Relaxed structures: F-43m InSb(110) on R-3m AgInO2(01-12)

3 cells of InSb(110) on 4 of AgInO2(01-12), with [001] along [2-1-10]; the film is strained by +0.4% and −4.9% in the plane and +1.3% along its normal. The learned potential PET-MAD placed the film on the substrate, for up to three pairs of terminations. DFT then relaxed up to 6 Å on each side of the interface, with the rest of the substrate held and the rest of the film rigid, and the same atoms of each slab alone.

The interface (36 Ag, 66 In, 72 O and 30 Sb atoms), relaxed in r2SCAN+rVV10:
204
Lattice="6.5509 0 0 0 13.1633 0 0 0 60.48" pbc="T T F"
O 3.275 2.051 7.042
O 6.55 2.051 7.042
O 3.275 8.633 7.042
O 6.55 8.633 7.042
Ag 0.001 0.081 7.734
Ag 3.276 0.081 7.734
In 1.637 3.17 7.681
In 4.913 3.17 7.681
Ag 0.001 6.663 7.734
Ag 3.276 6.663 7.734
In 1.637 9.751 7.681
In 4.913 9.751 7.681
O 0 4.594 8.143
O 3.275 4.594 8.143
O 0 11.176 8.143
O 3.275 11.176 8.143
O 1.638 2.88 9.812
O 4.913 2.88 9.812
O 1.638 9.462 9.812
O 4.913 9.462 9.812
In 0 4.196 10.315
In 3.276 4.196 10.315
In 0 10.778 10.315
In 3.276 10.778 10.315
Ag 1.64 0.893 10.4
Ag 4.916 0.893 10.4
Ag 1.64 7.475 10.4
Ag 4.916 7.475 10.4
O 1.638 5.473 10.931
O 4.913 5.473 10.931
O 1.638 12.055 10.931
O 4.913 12.055 10.931
O 0 3.678 12.444
O 3.276 3.678 12.444
O 0 10.26 12.444
O 3.276 10.26 12.444
Ag 0 1.691 13.04
Ag 3.276 1.691 13.04
In 1.638 4.982 13.04
In 4.913 4.982 13.04
Ag 0 8.273 13.04
Ag 3.276 8.273 13.04
In 1.638 11.564 13.04
In 4.913 11.564 13.04
O 0 6.286 13.636
O 3.276 6.286 13.636
O 0 12.868 13.636
O 3.276 12.868 13.636
O 1.638 4.493 15.161
O 4.913 4.493 15.161
O 1.638 11.075 15.161
O 4.913 11.075 15.161
Ag 1.638 2.506 15.757
Ag 4.913 2.506 15.757
In 0 5.797 15.757
In 3.276 5.797 15.757
Ag 1.638 9.088 15.757
Ag 4.913 9.088 15.757
In 0 12.379 15.757
In 3.276 12.379 15.757
O 1.638 0.519 16.353
O 4.913 0.519 16.353
O 1.638 7.101 16.353
O 4.913 7.101 16.353
O 0 5.309 17.878
O 3.276 5.309 17.878
O 0 11.89 17.878
O 3.276 11.89 17.878
In 1.638 0.031 18.474
In 4.913 0.031 18.474
Ag 0 3.321 18.474
Ag 3.276 3.321 18.474
In 1.638 6.612 18.474
In 4.913 6.612 18.474
Ag 0 9.903 18.474
Ag 3.276 9.903 18.474
O 0 1.334 19.07
O 3.276 1.334 19.07
O 0 7.916 19.07
O 3.276 7.916 19.07
O 1.638 6.123 20.595
O 4.913 6.123 20.595
O 1.638 12.705 20.595
O 4.913 12.705 20.595
In 0 0.846 21.191
In 3.276 0.846 21.191
Ag 1.638 4.136 21.191
Ag 4.913 4.136 21.191
In 0 7.427 21.191
In 3.276 7.427 21.191
Ag 1.638 10.718 21.191
Ag 4.913 10.718 21.191
O 1.638 2.15 21.787
O 4.913 2.15 21.787
O 1.638 8.731 21.787
O 4.913 8.731 21.787
O 0 0.357 23.312
O 3.276 0.357 23.312
O 0 6.939 23.312
O 3.276 6.939 23.312
In 1.638 1.661 23.908
In 4.913 1.661 23.908
Ag 0 4.952 23.908
Ag 3.276 4.952 23.908
In 1.638 8.242 23.908
In 4.913 8.242 23.908
Ag 0 11.533 23.908
Ag 3.276 11.533 23.908
O 0 2.964 24.504
O 3.276 2.964 24.504
O 0 9.546 24.504
O 3.276 9.546 24.504
O 1.641 1.18 26.03
O 4.912 1.162 26.038
O 4.909 7.735 26.012
O 1.638 7.751 26.003
Ag 1.636 5.749 26.546
In 6.543 2.47 26.64
Ag 4.908 5.735 26.62
In 3.278 9.05 26.595
In 6.542 9.053 26.594
Ag 4.904 12.332 26.642
Ag 1.644 12.357 26.587
In 3.283 2.445 26.655
O 1.646 10.373 27.137
O 1.66 3.765 27.169
O 4.894 10.343 27.235
O 4.889 3.745 27.273
O 0.041 8.524 28.666
O 3.234 8.569 28.701
O 0.032 1.971 28.765
O 3.251 1.998 28.875
Ag 0.058 6.503 29.143
Ag 3.162 6.511 29.062
In 1.603 9.909 29.229
Ag 0.036 13.062 29.167
In 1.624 3.383 29.282
In 4.928 9.797 29.35
In 4.935 3.317 29.417
Ag 3.268 13.053 29.445
O 0.035 4.58 29.828
O 6.541 11.052 29.837
O 3.194 4.626 30.032
O 3.192 10.939 30.15
Sb 5.003 8.002 31.834
In 3.541 5.571 32.05
Sb 5.3 12.56 31.963
Sb 5.167 3.369 32.321
In 3.568 10.421 32.321
In 3.586 1.245 33.016
Sb 1.796 5.971 34.333
In 6.413 8.038 34.324
Sb 1.682 10.2 34.425
In 6.454 12.32 34.489
In 0.117 3.821 34.616
Sb 1.478 1.42 34.706
In 3.241 1.456 36.82
Sb 4.949 3.65 36.82
In 3.241 5.843 36.82
Sb 4.949 8.038 36.82
In 3.241 10.231 36.82
Sb 4.949 12.426 36.82
Sb 1.674 1.456 39.157
In 6.517 3.649 39.157
Sb 1.674 5.844 39.157
In 6.517 8.037 39.157
Sb 1.674 10.232 39.157
In 6.517 12.425 39.157
In 3.241 1.456 41.495
Sb 4.949 3.65 41.494
In 3.241 5.843 41.495
Sb 4.949 8.038 41.494
In 3.241 10.231 41.495
Sb 4.949 12.426 41.494
Sb 1.674 1.456 43.832
In 6.517 3.649 43.832
Sb 1.674 5.844 43.832
In 6.517 8.037 43.832
Sb 1.674 10.232 43.832
In 6.517 12.425 43.832
In 3.241 1.456 46.169
Sb 4.949 3.65 46.169
In 3.241 5.843 46.169
Sb 4.949 8.038 46.169
In 3.241 10.231 46.169
Sb 4.949 12.426 46.169
Sb 1.674 1.456 48.506
In 6.517 3.649 48.507
Sb 1.674 5.844 48.506
In 6.517 8.037 48.507
Sb 1.674 10.232 48.506
In 6.517 12.425 48.507
Sb 4.899 3.656 50.799
Sb 4.899 8.044 50.799
Sb 4.899 12.431 50.799
In 3.173 1.462 50.915
In 3.173 5.85 50.915
In 3.173 10.238 50.915
In 0.451 3.651 52.606
In 0.451 8.039 52.606
In 0.451 12.427 52.606
Sb 1.896 1.458 53.463
Sb 1.896 5.846 53.463
Sb 1.896 10.233 53.463

The strained slab of F-43m InSb(110) alone (30 In and 30 Sb atoms), relaxed in r2SCAN+rVV10:
60
Lattice="6.5509 0 0 0 13.1633 0 0 0 35.84" pbc="T T F"
Sb 5.197 3.647 7.103
Sb 5.195 8.035 7.105
Sb 5.197 12.424 7.104
In 3.746 1.454 7.973
In 3.746 5.84 7.973
In 3.747 10.23 7.973
In 6.458 3.649 9.65
In 6.458 8.037 9.651
In 6.458 12.425 9.65
Sb 1.639 1.455 9.787
Sb 1.639 5.843 9.787
Sb 1.639 10.231 9.787
In 3.265 1.451 12.076
Sb 4.973 3.646 12.076
In 3.265 5.839 12.076
Sb 4.973 8.034 12.076
In 3.265 10.227 12.076
Sb 4.973 12.422 12.076
Sb 1.698 1.452 14.413
In 6.541 3.645 14.413
Sb 1.698 5.84 14.413
In 6.541 8.033 14.413
Sb 1.698 10.228 14.413
In 6.541 12.421 14.413
In 3.265 1.451 16.75
Sb 4.973 3.646 16.75
In 3.265 5.839 16.75
Sb 4.973 8.034 16.75
In 3.265 10.227 16.75
Sb 4.973 12.422 16.75
Sb 1.698 1.452 19.088
In 6.541 3.645 19.088
Sb 1.698 5.84 19.088
In 6.541 8.033 19.088
Sb 1.698 10.228 19.088
In 6.541 12.421 19.088
In 3.265 1.451 21.425
Sb 4.973 3.646 21.425
In 3.265 5.839 21.425
Sb 4.973 8.034 21.425
In 3.265 10.227 21.425
Sb 4.973 12.422 21.425
Sb 1.698 1.452 23.762
In 6.541 3.645 23.762
Sb 1.698 5.84 23.762
In 6.541 8.033 23.762
Sb 1.698 10.228 23.762
In 6.541 12.421 23.762
Sb 4.923 3.652 26.055
Sb 4.923 8.039 26.055
Sb 4.923 12.427 26.055
In 3.197 1.458 26.171
In 3.197 5.846 26.171
In 3.197 10.233 26.171
In 0.476 3.647 27.862
In 0.476 8.035 27.862
In 0.476 12.423 27.862
Sb 1.92 1.453 28.719
Sb 1.92 5.841 28.719
Sb 1.92 10.229 28.719
